Relaxed structures from a DFT study of the reaction O-SiH2(NHtBu)* + H → O-SiH2* + tBuNH2 (ligand's removal by a hydrogen atom; following O-H* + SiH2(NHtBu)2 → O-SiH2(NHtBu)* + tBuNH2; the grafted Si is bonded to one O of the surface) on α-cristobalite SiO2(101) with 4.9 single silanols per nm²

They can include metastable forms and reference structures, such as a clean host or a free molecule. Learned potentials proposed many of the starting structures, and made any amorphous part.

A slab (H17O64Si33, net moment 1 μB), relaxed in r2SCAN+rVV10 with the first 40 atoms held:
114
Lattice="12.8567 0 0 -2.0524 12.6918 0 0 0 25" pbc="T T F"
H 7.08 2.814 6
H 3.353 5.987 6
H -0.375 9.16 6
H 8.755 12.333 6
H 1.73 0.184 6.474
H 10.859 3.357 6.474
H 7.132 6.53 6.474
H 3.405 9.703 6.474
O 5.86 1.102 7.332
O 2.133 4.275 7.332
O 11.262 7.448 7.332
O 7.535 10.621 7.332
Si 6.589 2.542 7.355
Si 2.862 5.715 7.355
Si -0.866 8.888 7.355
Si 8.264 12.061 7.355
Si 2.254 0.294 7.843
O 9.266 0.518 7.774
Si 11.383 3.467 7.843
O 5.539 3.691 7.774
Si 7.656 6.64 7.843
O 1.812 6.864 7.774
Si 3.929 9.813 7.843
O 10.942 10.037 7.774
O 0 2.816 7.898
O 9.129 5.989 7.898
O 5.402 9.162 7.898
O 1.675 12.335 7.898
Si 5.232 0.017 8.345
O 2.383 1.84 8.29
Si 1.505 3.19 8.345
O 11.512 5.013 8.29
Si 10.634 6.363 8.345
O 7.785 8.186 8.29
Si 6.907 9.536 8.345
O 4.058 11.358 8.29
O 7.806 2.577 8.414
O 4.078 5.75 8.414
O 0.351 8.923 8.414
O 9.48 12.096 8.414
Si 9.107 1.721 8.849
Si 10.776 11.238 8.846
O 10.408 2.677 8.864
Si 5.374 4.891 8.852
O 6.68 5.844 8.865
Si 1.65 8.066 8.852
O 2.954 9.02 8.864
O -0.774 12.188 8.866
O 5.286 0.635 9.835
O 1.52 3.831 9.826
O 10.672 6.993 9.829
O 6.931 10.154 9.839
O 8.926 1.15 10.346
O 5.154 4.314 10.344
O 10.544 10.656 10.334
O 1.454 7.508 10.353
O 1.788 11.646 11.233
Si 4.637 0.363 11.283
O 0.147 2.14 11.276
Si 0.902 3.572 11.293
O 9.222 5.324 11.251
Si 10.034 6.723 11.28
O 5.541 8.455 11.279
Si 6.306 9.88 11.299
O 3.618 1.563 11.629
O 9.009 7.926 11.628
O -0.124 4.759 11.667
O 5.293 11.08 11.674
Si -1.753 10.844 11.839
Si 9.447 1.345 11.867
Si 5.689 4.47 11.864
Si 1.97 7.68 11.878
O 7.164 3.833 11.999
O -0.29 10.18 11.963
O 10.913 0.705 12.063
O 3.437 7.036 12.051
O -1.609 12.398 12.239
O 9.561 2.902 12.277
Si 8.685 4.254 12.348
O 5.823 6.027 12.284
O 2.099 9.239 12.305
Si 1.225 10.595 12.329
O 5.79 0.345 12.422
Si 12.452 1.079 12.374
O 2.098 3.587 12.379
O 11.19 6.726 12.404
Si 4.97 7.399 12.376
O 7.48 9.879 12.415
O 8.403 0.567 12.819
Si 3.39 2.698 12.764
O 4.678 3.676 12.844
Si -0.325 5.903 12.805
O 0.933 6.914 12.843
Si 8.829 9.064 12.758
O 10.091 10.067 12.84
Si 5.102 12.244 12.781
O 8.882 4.853 13.845
O 1.304 11.323 13.788
O 12.573 1.696 13.867
O 5.069 8.041 13.865
H 8.631 5.767 14.016
H 0.6 1.894 14.201
O 3.048 1.982 14.183
H 5.945 8.168 14.242
O 8.607 8.309 14.193
O 4.984 11.587 14.249
H 3.302 1.056 14.272
O -0.458 5.283 14.29
H 11.673 4.673 14.45
H 1.847 10.891 14.468
H 9.176 8.565 14.922
Si 4.178 11.027 15.543
H 4.97 9.96 16.201
H 3.893 12.145 16.483
